Relaxed structures from a DFT study of Ru(acac)3 adsorbed on Ru(0001) precovered with 12.6 Si per nm²

They can include metastable forms and reference structures, such as a clean host or a free molecule. Learned potentials proposed many of the starting structures, and made any amorphous part.

A slab (C15H21O6Ru101Si20, net moment 1.1 μB), relaxed in rev-vdW-DF2 with the first 50 atoms held:
163
Lattice="13.5531 0 0 -6.7765 11.7373 0 0 0 30" pbc="T T F"
Ru 0 1.565 6
Ru 2.711 1.565 6
Ru 5.421 1.565 6
Ru 8.132 1.565 6
Ru 10.842 1.565 6
Ru -1.355 3.912 6
Ru 1.355 3.912 6
Ru 4.066 3.912 6
Ru 6.777 3.912 6
Ru 9.487 3.912 6
Ru -2.711 6.26 6
Ru 0 6.26 6
Ru 2.711 6.26 6
Ru 5.421 6.26 6
Ru 8.132 6.26 6
Ru -4.066 8.607 6
Ru -1.355 8.607 6
Ru 1.355 8.607 6
Ru 4.066 8.607 6
Ru 6.776 8.607 6
Ru -5.421 10.955 6
Ru -2.711 10.955 6
Ru 0 10.955 6
Ru 2.711 10.955 6
Ru 5.421 10.955 6
Ru 1.355 0.782 8.138
Ru 4.066 0.782 8.138
Ru 6.777 0.782 8.138
Ru 9.487 0.782 8.138
Ru 12.198 0.782 8.138
Ru 0 3.13 8.138
Ru 2.711 3.13 8.138
Ru 5.421 3.13 8.138
Ru 8.132 3.13 8.138
Ru 10.843 3.13 8.138
Ru -1.355 5.477 8.138
Ru 1.355 5.477 8.138
Ru 4.066 5.477 8.138
Ru 6.777 5.477 8.138
Ru 9.487 5.477 8.138
Ru -2.711 7.825 8.138
Ru 0 7.825 8.138
Ru 2.711 7.825 8.138
Ru 5.421 7.825 8.138
Ru 8.132 7.825 8.138
Ru -4.066 10.172 8.138
Ru -1.355 10.172 8.138
Ru 1.355 10.172 8.138
Ru 4.066 10.172 8.138
Ru 6.777 10.172 8.138
Ru 0.002 1.556 10.25
Ru 2.714 1.574 10.25
Ru 5.421 1.588 10.228
Ru 10.842 1.558 10.25
Ru -1.356 3.914 10.242
Ru 1.363 3.916 10.246
Ru 9.482 3.916 10.247
Ru 5.422 6.242 10.248
Ru 2.711 6.26 10.239
Ru 8.133 6.258 10.238
Ru -4.055 8.619 10.227
Ru 1.347 8.618 10.227
Ru 4.065 8.606 10.236
Ru 6.78 8.606 10.237
Ru -2.687 10.925 10.248
Ru -0.022 10.925 10.246
Ru 5.422 10.962 10.237
Ru 8.129 1.574 10.251
Ru 4.091 3.895 10.252
Ru 6.755 3.898 10.25
Ru -2.717 6.274 10.267
Ru 0.007 6.272 10.265
Ru -1.355 8.638 10.265
Ru -5.407 10.954 10.255
Ru 2.697 10.956 10.253
Ru 4.07 0.802 12.315
Ru 6.778 0.8 12.315
Ru 5.426 7.814 12.342
Ru 1.342 0.789 12.391
Ru 9.508 0.787 12.391
Ru 12.201 0.765 12.432
Ru 0.026 3.144 12.361
Ru 2.715 3.098 12.379
Ru 8.134 3.101 12.38
Ru 10.822 3.142 12.365
Ru -1.353 5.456 12.36
Ru 1.346 5.495 12.416
Ru 4.088 5.463 12.366
Ru 6.761 5.464 12.366
Ru 9.502 5.494 12.418
Ru -2.75 7.826 12.397
Ru 0.046 7.825 12.395
Ru 2.723 7.821 12.363
Ru 8.128 7.82 12.36
Ru -4.067 10.151 12.389
Ru 1.364 10.152 12.388
Ru 4.075 10.167 12.355
Ru 6.775 10.17 12.363
Ru 5.423 3.118 12.913
Ru -1.349 10.174 12.9
Si -2.999 11.249 14.348
Si 0.294 11.252 14.349
Si 3.799 2.059 14.392
Si 7.051 2.059 14.389
Si 1.349 2.639 14.42
Si 9.494 2.661 14.427
Si -2.565 4.582 14.419
Si -0.132 4.576 14.413
Si 5.424 5.047 14.404
Si 3.149 6.431 14.406
Si 7.703 6.425 14.405
Si -1.349 8.239 14.36
Si 4.177 8.63 14.364
Si 6.67 8.619 14.367
Si -5.424 10.566 14.427
Si 2.726 10.588 14.414
Si -0.038 0.727 14.512
Si 10.884 0.754 14.514
Si -3.467 6.776 14.517
Si 0.769 6.776 14.512
H -1.121 2.79 16.646
H 1.785 8.402 16.944
H -4.358 8.482 16.94
H 1.002 10.008 17.094
H -1.313 9.929 17.294
H -3.637 10.086 17.262
H 11.007 2.49 17.648
C 1.204 9.061 17.61
C -1.446 2.524 17.666
C -3.828 9.094 17.69
C -1.313 8.962 17.797
H 12.503 1.533 17.917
C -0.055 8.367 18.043
C -2.562 8.4 18.102
O -1.43 4.764 18.373
H 1.832 9.254 18.495
C -0.991 3.587 18.624
O 0.122 7.233 18.61
H -4.499 9.184 18.557
O -2.745 7.28 18.715
H 0.21 2.211 19.725
C -0.119 3.248 19.679
Ru -1.295 6.295 19.673
C 0.418 4.126 20.625
O -2.697 5.346 20.724
O 0.121 5.376 20.743
O -1.173 7.831 20.941
H 2.393 4.175 21.438
H 1.623 2.563 21.527
C 1.447 3.642 21.611
H 8.432 4.834 21.661
C -3.228 5.819 21.797
C -1.907 7.95 21.991
H -1.77 10.081 22.144
C 9.249 4.949 22.389
C -2.883 7.032 22.415
H 1.12 3.884 22.633
H 9.653 3.944 22.581
C -1.647 9.199 22.79
H -0.604 9.199 23.14
H 8.847 5.363 23.32
H -3.426 7.286 23.324
H -2.316 9.285 23.653

A slab (C15H21O6Ru101Si20, net moment 1.2 μB), relaxed in rev-vdW-DF2 with the first 50 atoms held:
163
Lattice="13.5531 0 0 -6.7765 11.7373 0 0 0 30" pbc="T T F"
Ru 0 1.565 6
Ru 2.711 1.565 6
Ru 5.421 1.565 6
Ru 8.132 1.565 6
Ru 10.842 1.565 6
Ru -1.355 3.912 6
Ru 1.355 3.912 6
Ru 4.066 3.912 6
Ru 6.777 3.912 6
Ru 9.487 3.912 6
Ru -2.711 6.26 6
Ru 0 6.26 6
Ru 2.711 6.26 6
Ru 5.421 6.26 6
Ru 8.132 6.26 6
Ru -4.066 8.607 6
Ru -1.355 8.607 6
Ru 1.355 8.607 6
Ru 4.066 8.607 6
Ru 6.776 8.607 6
Ru -5.421 10.955 6
Ru -2.711 10.955 6
Ru 0 10.955 6
Ru 2.711 10.955 6
Ru 5.421 10.955 6
Ru 1.355 0.782 8.138
Ru 4.066 0.782 8.138
Ru 6.777 0.782 8.138
Ru 9.487 0.782 8.138
Ru 12.198 0.782 8.138
Ru 0 3.13 8.138
Ru 2.711 3.13 8.138
Ru 5.421 3.13 8.138
Ru 8.132 3.13 8.138
Ru 10.843 3.13 8.138
Ru -1.355 5.477 8.138
Ru 1.355 5.477 8.138
Ru 4.066 5.477 8.138
Ru 6.777 5.477 8.138
Ru 9.487 5.477 8.138
Ru -2.711 7.825 8.138
Ru 0 7.825 8.138
Ru 2.711 7.825 8.138
Ru 5.421 7.825 8.138
Ru 8.132 7.825 8.138
Ru -4.066 10.172 8.138
Ru -1.355 10.172 8.138
Ru 1.355 10.172 8.138
Ru 4.066 10.172 8.138
Ru 6.777 10.172 8.138
Ru 0.012 1.563 10.237
Ru 2.711 1.573 10.247
Ru 5.429 1.589 10.218
Ru 8.127 1.569 10.241
Ru 10.842 1.565 10.242
Ru 4.089 3.893 10.244
Ru 9.485 3.912 10.241
Ru 2.717 6.256 10.23
Ru 8.135 6.257 10.217
Ru -4.057 8.615 10.214
Ru 1.359 8.624 10.233
Ru -2.691 10.918 10.241
Ru -0.037 10.931 10.221
Ru 2.724 10.944 10.24
Ru -1.358 3.918 10.255
Ru 1.355 3.917 10.254
Ru 6.758 3.893 10.253
Ru -2.705 6.264 10.26
Ru 0.004 6.262 10.257
Ru 5.424 6.252 10.262
Ru -1.364 8.634 10.256
Ru 4.086 8.624 10.271
Ru 6.758 8.602 10.255
Ru 5.397 10.946 10.259
Ru -5.415 10.959 10.258
Ru 4.083 0.8 12.291
Ru 6.776 0.777 12.307
Ru 9.535 0.802 12.349
Ru 8.145 7.82 12.325
Ru 1.347 10.203 12.335
Ru 1.359 0.783 12.406
Ru 12.21 0.784 12.363
Ru 0.026 3.136 12.397
Ru 2.723 3.104 12.373
Ru 8.143 3.07 12.381
Ru 10.815 3.15 12.412
Ru 4.091 5.448 12.356
Ru -1.354 5.48 12.429
Ru 1.347 5.505 12.384
Ru 6.778 5.461 12.363
Ru 9.466 5.481 12.37
Ru -2.755 7.831 12.377
Ru 0.03 7.821 12.37
Ru 2.7 7.808 12.376
Ru -4.075 10.153 12.364
Ru 6.778 10.163 12.366
Ru 5.401 7.813 12.475
Ru 4.027 10.187 12.739
Ru 5.444 3.103 12.913
Ru -1.379 10.165 12.853
Si 8.021 6.275 14.312
Si -1.298 8.225 14.346
Si -2.978 11.245 14.323
Si 0.296 11.17 14.338
Si 10.932 0.246 14.395
Si 3.813 2.036 14.365
Si 7.081 1.988 14.39
Si 9.562 2.322 14.357
Si 0.291 4.691 14.431
Si 5.561 4.999 14.399
Si -2.985 6.392 14.387
Si 3.792 6.723 14.392
Si 1.272 7.083 14.409
Si 7.094 8.595 14.394
Si 2.262 9.449 14.403
Si -5.375 10.717 14.425
Si -0.108 0.815 14.495
Si 1.433 2.621 14.461
Si -2.042 4.214 14.517
Si 4.758 8.887 14.688
H -4.146 8.791 16.455
H 3.845 3.807 16.909
H -2.538 9.299 17.005
H 2.456 4.926 17.095
C -3.475 8.823 17.331
H 11.674 1.241 17.416
H -1.747 3.027 17.414
H 0.397 3.924 17.514
C 3.059 4.158 17.597
H -3.272 7.792 17.648
C 12.034 2.115 17.98
C 0.836 3.027 17.952
C 2.231 2.993 18.061
O -4.18 10.898 18.188
C -0.05 1.973 18.261
C -4.109 9.641 18.42
O 2.917 2.005 18.535
H 3.573 4.609 18.461
O 0.298 0.849 18.768
H 11.485 2.135 18.936
Ru 2.096 0.521 19.59
H -4.51 7.906 19.593
C -4.608 8.99 19.567
O 3.892 0.168 20.378
C -5.284 9.592 20.632
O -5.472 10.859 20.781
H 6.443 0.622 20.913
O 1.591 1.873 20.966
C 4.367 0.809 21.388
H 7.906 7.685 21.601
C 7.67 8.747 21.723
H 6.577 8.875 21.722
C 5.772 0.421 21.761
C 2.38 2.261 21.905
H -0.961 11.077 21.957
C 3.687 1.795 22.123
H 1.458 4.168 22.222
H 6.132 0.964 22.643
H 8.034 9.096 22.701
C 1.789 3.304 22.817
H 4.227 2.236 22.959
H 0.896 2.893 23.312
H 2.5 3.639 23.579

A slab (C15H21O6Ru101Si20, net moment 1.2 μB), relaxed in rev-vdW-DF2 with the first 50 atoms held:
163
Lattice="13.5531 0 0 -6.7765 11.7373 0 0 0 30" pbc="T T F"
Ru 0 1.565 6
Ru 2.711 1.565 6
Ru 5.421 1.565 6
Ru 8.132 1.565 6
Ru 10.842 1.565 6
Ru -1.355 3.912 6
Ru 1.355 3.912 6
Ru 4.066 3.912 6
Ru 6.777 3.912 6
Ru 9.487 3.912 6
Ru -2.711 6.26 6
Ru 0 6.26 6
Ru 2.711 6.26 6
Ru 5.421 6.26 6
Ru 8.132 6.26 6
Ru -4.066 8.607 6
Ru -1.355 8.607 6
Ru 1.355 8.607 6
Ru 4.066 8.607 6
Ru 6.776 8.607 6
Ru -5.421 10.955 6
Ru -2.711 10.955 6
Ru 0 10.955 6
Ru 2.711 10.955 6
Ru 5.421 10.955 6
Ru 1.355 0.782 8.138
Ru 4.066 0.782 8.138
Ru 6.777 0.782 8.138
Ru 9.487 0.782 8.138
Ru 12.198 0.782 8.138
Ru 0 3.13 8.138
Ru 2.711 3.13 8.138
Ru 5.421 3.13 8.138
Ru 8.132 3.13 8.138
Ru 10.843 3.13 8.138
Ru -1.355 5.477 8.138
Ru 1.355 5.477 8.138
Ru 4.066 5.477 8.138
Ru 6.777 5.477 8.138
Ru 9.487 5.477 8.138
Ru -2.711 7.825 8.138
Ru 0 7.825 8.138
Ru 2.711 7.825 8.138
Ru 5.421 7.825 8.138
Ru 8.132 7.825 8.138
Ru -4.066 10.172 8.138
Ru -1.355 10.172 8.138
Ru 1.355 10.172 8.138
Ru 4.066 10.172 8.138
Ru 6.777 10.172 8.138
Ru 5.422 1.588 10.228
Ru -1.356 3.913 10.244
Ru 1.362 3.916 10.247
Ru 9.482 3.914 10.246
Ru 5.423 6.241 10.248
Ru 2.711 6.26 10.239
Ru 8.132 6.259 10.24
Ru -4.056 8.618 10.228
Ru 1.347 8.618 10.227
Ru 4.064 8.605 10.235
Ru 6.781 8.604 10.236
Ru -2.688 10.925 10.248
Ru -0.022 10.925 10.246
Ru 5.422 10.962 10.235
Ru 0.002 1.557 10.251
Ru 2.713 1.574 10.251
Ru 8.128 1.574 10.252
Ru 10.842 1.558 10.251
Ru 4.091 3.895 10.252
Ru 6.755 3.898 10.251
Ru -2.716 6.274 10.264
Ru 0.007 6.272 10.263
Ru -1.355 8.639 10.264
Ru -5.406 10.956 10.254
Ru 2.697 10.957 10.252
Ru 4.07 0.804 12.314
Ru 6.777 0.8 12.315
Ru 5.425 7.815 12.341
Ru 4.075 10.167 12.349
Ru 1.343 0.787 12.396
Ru 9.507 0.785 12.394
Ru 12.201 0.763 12.432
Ru 0.025 3.143 12.367
Ru 2.714 3.1 12.38
Ru 8.135 3.103 12.381
Ru 10.822 3.14 12.369
Ru -1.352 5.458 12.358
Ru 1.345 5.497 12.413
Ru 4.086 5.464 12.367
Ru 6.763 5.466 12.371
Ru 9.504 5.493 12.406
Ru -2.744 7.828 12.395
Ru 0.042 7.828 12.395
Ru 2.721 7.821 12.364
Ru 8.13 7.818 12.367
Ru -4.066 10.153 12.388
Ru 1.362 10.153 12.388
Ru 6.773 10.169 12.355
Ru 5.423 3.119 12.92
Ru -1.349 10.178 12.895
Si -3.002 11.25 14.347
Si 3.796 2.058 14.392
Si 7.053 2.056 14.389
Si 1.356 2.679 14.431
Si 9.486 2.692 14.437
Si -2.576 4.604 14.414
Si -0.135 4.599 14.414
Si 5.42 5.051 14.406
Si 3.154 6.438 14.409
Si 7.676 6.443 14.422
Si -1.351 8.249 14.373
Si 4.174 8.644 14.36
Si 6.66 8.643 14.363
Si -5.438 10.613 14.408
Si 2.734 10.624 14.401
Si 0.296 11.248 14.352
Si -0.044 0.781 14.519
Si 10.887 0.796 14.519
Si -3.493 6.793 14.498
Si 0.774 6.792 14.509
H -3.827 8.858 16.58
H 1.454 8.884 16.598
H -0.957 2.854 16.759
H 8.139 8.632 17.386
H 10.971 2.867 17.456
C -4.346 8.822 17.548
H 2.606 7.978 17.584
C 1.876 8.8 17.614
C -1.516 2.746 17.704
H 2.382 9.743 17.855
H -4.234 9.817 18.011
H 12.213 1.738 18.1
O -1.42 5.016 18.312
O -2.432 7.677 18.295
C -3.707 7.788 18.432
O 0.312 7.284 18.494
C 0.77 8.477 18.576
C -1.09 3.819 18.663
C 9.056 7.065 19.341
H 7.981 7.234 19.29
H 0.806 10.435 19.423
Ru -1.277 6.607 19.517
C 0.323 9.461 19.482
C -0.369 3.476 19.814
H -0.139 2.421 19.951
C 9.507 6.163 20.317
C -0.619 9.281 20.499
O -2.814 5.873 20.556
O -1.267 8.19 20.736
C 0.141 4.37 20.774
O -0.048 5.636 20.778
H 8.613 4.363 21.049
H 7.487 5.751 20.993
C 8.52 5.449 21.2
H -0.369 11.313 21.216
H -2.008 10.62 21.42
C -0.93 10.402 21.453
H 1.169 2.778 21.833
C 0.997 3.858 21.901
H 1.964 4.381 21.892
H 8.755 5.651 22.255
H -0.696 10.088 22.48
H 0.513 4.089 22.861

A slab (C15H21O6Ru101Si20, net moment 1.1 μB), relaxed in rev-vdW-DF2 with the first 50 atoms held:
163
Lattice="13.5531 0 0 -6.7765 11.7373 0 0 0 30" pbc="T T F"
Ru 0 1.565 6
Ru 2.711 1.565 6
Ru 5.421 1.565 6
Ru 8.132 1.565 6
Ru 10.842 1.565 6
Ru -1.355 3.912 6
Ru 1.355 3.912 6
Ru 4.066 3.912 6
Ru 6.777 3.912 6
Ru 9.487 3.912 6
Ru -2.711 6.26 6
Ru 0 6.26 6
Ru 2.711 6.26 6
Ru 5.421 6.26 6
Ru 8.132 6.26 6
Ru -4.066 8.607 6
Ru -1.355 8.607 6
Ru 1.355 8.607 6
Ru 4.066 8.607 6
Ru 6.776 8.607 6
Ru -5.421 10.955 6
Ru -2.711 10.955 6
Ru 0 10.955 6
Ru 2.711 10.955 6
Ru 5.421 10.955 6
Ru 1.355 0.782 8.138
Ru 4.066 0.782 8.138
Ru 6.777 0.782 8.138
Ru 9.487 0.782 8.138
Ru 12.198 0.782 8.138
Ru 0 3.13 8.138
Ru 2.711 3.13 8.138
Ru 5.421 3.13 8.138
Ru 8.132 3.13 8.138
Ru 10.843 3.13 8.138
Ru -1.355 5.477 8.138
Ru 1.355 5.477 8.138
Ru 4.066 5.477 8.138
Ru 6.777 5.477 8.138
Ru 9.487 5.477 8.138
Ru -2.711 7.825 8.138
Ru 0 7.825 8.138
Ru 2.711 7.825 8.138
Ru 5.421 7.825 8.138
Ru 8.132 7.825 8.138
Ru -4.066 10.172 8.138
Ru -1.355 10.172 8.138
Ru 1.355 10.172 8.138
Ru 4.066 10.172 8.138
Ru 6.777 10.172 8.138
Ru 0.011 1.562 10.238
Ru 2.711 1.573 10.249
Ru 5.427 1.59 10.217
Ru 8.128 1.569 10.241
Ru 10.842 1.565 10.242
Ru 4.089 3.893 10.244
Ru 9.485 3.912 10.241
Ru 2.716 6.255 10.231
Ru 8.136 6.258 10.215
Ru -4.056 8.615 10.214
Ru 1.359 8.624 10.232
Ru -2.691 10.92 10.24
Ru -0.037 10.932 10.22
Ru 2.724 10.945 10.239
Ru -1.359 3.918 10.257
Ru 1.356 3.917 10.256
Ru 6.757 3.893 10.252
Ru -2.705 6.264 10.26
Ru 0.004 6.261 10.257
Ru 5.423 6.253 10.264
Ru -1.364 8.633 10.254
Ru 4.086 8.624 10.271
Ru 6.758 8.603 10.253
Ru 5.397 10.946 10.259
Ru -5.415 10.959 10.258
Ru 4.083 0.801 12.293
Ru 6.774 0.78 12.303
Ru 9.534 0.802 12.349
Ru 8.145 7.819 12.323
Ru 1.348 10.203 12.332
Ru 1.358 0.784 12.412
Ru 12.209 0.784 12.365
Ru 0.025 3.137 12.397
Ru 2.724 3.104 12.377
Ru 8.142 3.07 12.383
Ru 10.815 3.151 12.414
Ru 4.092 5.448 12.357
Ru -1.355 5.479 12.429
Ru 1.346 5.504 12.391
Ru 6.779 5.46 12.357
Ru 9.465 5.482 12.37
Ru -2.754 7.83 12.378
Ru 0.029 7.821 12.366
Ru 2.698 7.809 12.376
Ru -4.072 10.154 12.363
Ru 6.777 10.162 12.364
Ru 5.401 7.817 12.477
Ru 4.027 10.188 12.746
Ru -1.378 10.165 12.842
Ru 5.443 3.104 12.924
Si 8.022 6.273 14.309
Si -1.293 8.233 14.348
Si -2.965 11.238 14.328
Si 0.288 11.17 14.325
Si 10.928 0.251 14.398
Si 3.815 2.029 14.372
Si 7.078 1.985 14.393
Si 9.559 2.323 14.359
Si 0.292 4.676 14.438
Si 5.575 5.01 14.398
Si -2.985 6.391 14.387
Si 3.819 6.75 14.375
Si 1.268 7.088 14.403
Si 7.104 8.592 14.393
Si 2.261 9.454 14.404
Si -5.369 10.714 14.414
Si -0.114 0.801 14.505
Si 1.43 2.603 14.459
Si -2.042 4.213 14.524
Si 4.774 8.911 14.699
H 3.257 4.362 16.26
H -3.007 8.56 16.703
H -4.564 9.41 17.02
H 2.063 5.309 17.207
C 2.947 4.664 17.272
H -0.939 9.572 17.348
C -3.577 9.155 17.43
H 8.002 0.539 17.464
H 1.196 10.492 17.562
H 3.784 5.241 17.7
C -2.846 10.399 17.849
C -1.435 10.438 17.789
O 3.625 2.547 18.035
C 2.716 3.447 18.12
C 0.877 11.417 18.057
C -0.616 11.489 18.222
H -3.741 8.531 18.325
O -3.592 11.351 18.275
O 5.743 0.833 18.795
H 0.834 4.169 18.811
C 1.564 3.369 18.927
H 1.353 11.49 19.047
Ru 3.869 1.109 19.422
C 1.243 2.338 19.816
O 2.011 1.349 20.126
H -0.682 1.46 20.106
H -0.669 3.233 20.314
C -0.101 2.313 20.491
O 4.52 2.587 20.592
O -2.618 11.433 20.8
H 0.028 2.156 21.571
C 4.979 2.409 21.78
H 6.241 4.135 21.844
C -2.122 11.661 21.965
H -1.32 9.711 22.331
C 5.056 1.178 22.452
C 5.453 3.669 22.454
H 4.624 4.389 22.513
C -1.982 10.435 22.828
H -2.964 9.952 22.939
H 5.465 1.2 23.461
H 5.839 3.48 23.462
H -1.579 10.67 23.819
